Relaxed crystal structures

HgCr2O4 (Fd-3m), relaxed in r2SCAN+U:
{"group": "Fd-3m", "origin": 2, "cell": {"a": 8.698}, "sites": [["Hg", "8a", 0.125, 0.125, 0.125], ["Cr", "16d", 0.5, 0.5, 0.5], ["O", "32e", 0.2708, 0.2708, 0.2708]]}

Li5Cr3O8 (F222), relaxed in r2SCAN+U:
{"group": "F222", "cell": {"a": 5.678, "b": 11.393, "c": 8.275}, "sites": [["Cr", "4a", 0, 0, 0], ["Cr", "8i", 0.25, 0.1258, 0.25], ["Li", "4b", 0, 0, 0.5], ["Li", "8f", 0, 0.2539, 0], ["Li", "8i", 0.25, 0.6319, 0.25], ["O", "8g", 0, 0, 0.238], ["O", "8j", 0.0228, 0.25, 0.25], ["O", "16k", 0.2371, 0.1166, 0.0167]]}

Li5Cr3O8 (P1), relaxed in r2SCAN+U:
{"group": "P1", "cell": {"a": 5.004, "b": 5.048, "c": 6.349, "alpha": 104.56, "beta": 104.35, "gamma": 111.09}, "sites": [["Li", "1a", 0, 0, 0], ["Li", "1a", 0.1116, 0.6014, 0.2288], ["Li", "1a", 0.2485, 0.2376, 0.4922], ["Li", "1a", 0.5062, 0.4818, 0.9848], ["Li", "1a", 0.8768, 0.3616, 0.7561], ["Cr", "1a", 0.367, 0.8614, 0.7479], ["Cr", "1a", 0.6249, 0.1107, 0.2448], ["Cr", "1a", 0.7389, 0.7264, 0.4839], ["O", "1a", 0.128, 0.0709, 0.7236], ["O", "1a", 0.2737, 0.7562, 0.9856], ["O", "1a", 0.4074, 0.3681, 0.2572], ["O", "1a", 0.5054, 0.9677, 0.4933], ["O", "1a", 0.6135, 0.6421, 0.727], ["O", "1a", 0.7278, 0.2166, 0.9898], ["O", "1a", 0.8572, 0.8715, 0.2605], ["O", "1a", 0.9823, 0.4956, 0.4949]]}

Li3Cr2O5 (P1), relaxed in r2SCAN+U:
{"group": "P1", "cell": {"a": 5.029, "b": 5.798, "c": 6.374, "alpha": 103.19, "beta": 75.22, "gamma": 107.28}, "sites": [["Cr", "1a", 0, 0, 0], ["Cr", "1a", 0.7953, 0.3094, 0.4078], ["Cr", "1a", 0.1984, 0.1981, 0.5973], ["Cr", "1a", -0.0002, 0.5167, 0.0106], ["Li", "1a", 0.5857, 0.6184, 0.8015], ["Li", "1a", 0.3967, 0.9018, 0.2027], ["Li", "1a", 0.7805, 0.8013, 0.4123], ["Li", "1a", 0.5906, 0.0957, 0.8083], ["Li", "1a", 0.407, 0.4075, 0.1988], ["Li", "1a", 0.2236, 0.7111, 0.5968], ["O", "1a", 0.2683, 0.3024, 0.8991], ["O", "1a", 0.0791, 0.5832, 0.2853], ["O", "1a", 0.9296, 0.9297, 0.7039], ["O", "1a", 0.723, 0.212, 0.1051], ["O", "1a", 0.4944, 0.4815, 0.5049], ["O", "1a", 0.2777, 0.8046, 0.9168], ["O", "1a", 0.076, 0.1091, 0.3102], ["O", "1a", 0.932, 0.3964, 0.6937], ["O", "1a", 0.7312, 0.6966, 0.0786], ["O", "1a", 0.4902, 0.0288, 0.5039]]}

CrBO3 (R-3c), relaxed in r2SCAN+U:
{"group": "R-3c", "cell": {"a": 4.585, "c": 14.306}, "sites": [["B", "6a", 0, 0, 0.25], ["Cr", "6b", 0, 0, 0], ["O", "18e", 0.3, 0, 0.25]]}

Cr2TeO6 (P42/mnm), relaxed in r2SCAN+U:
{"group": "P4_2/mnm", "cell": {"a": 4.561, "c": 9.028}, "sites": [["Te", "2a", 0, 0, 0], ["Cr", "4e", 0, 0, 0.335], ["O", "4f", 0.3001, 0.3001, 0], ["O", "8j", 0.3075, 0.3075, 0.3366]]}
